Relaxed crystal structures

Na2LiAlF6 (Fm-3m), relaxed in r2SCAN:
{"group": "Fm-3m", "cell": {"a": 7.493}, "sites": [["Na", "8c", 0.25, 0.25, 0.25], ["Li", "4a", 0, 0, 0], ["Al", "4b", 0.5, 0.5, 0.5], ["F", "24e", 0.2606, 0, 0]]}

K2NaBF6 (Fm-3m), relaxed in r2SCAN:
{"group": "Fm-3m", "cell": {"a": 7.79}, "sites": [["K", "8c", 0.25, 0.25, 0.25], ["Na", "4a", 0, 0, 0], ["B", "4b", 0.5, 0.5, 0.5], ["F", "24e", 0.2902, 0, 0]]}

Na2MgBeF6 (Fm-3m), relaxed in r2SCAN:
{"group": "Fm-3m", "cell": {"a": 7.384}, "sites": [["Na", "8c", 0.25, 0.25, 0.25], ["Mg", "4a", 0, 0, 0], ["Be", "4b", 0.5, 0.5, 0.5], ["F", "24e", 0.2631, 0, 0]]}

NaLiSr2F6 (Fm-3m), relaxed in r2SCAN:
{"group": "Fm-3m", "cell": {"a": 7.888}, "sites": [["Sr", "8c", 0.25, 0.25, 0.25], ["Na", "4a", 0, 0, 0], ["Li", "4b", 0.5, 0.5, 0.5], ["F", "24e", 0.2607, 0, 0]]}
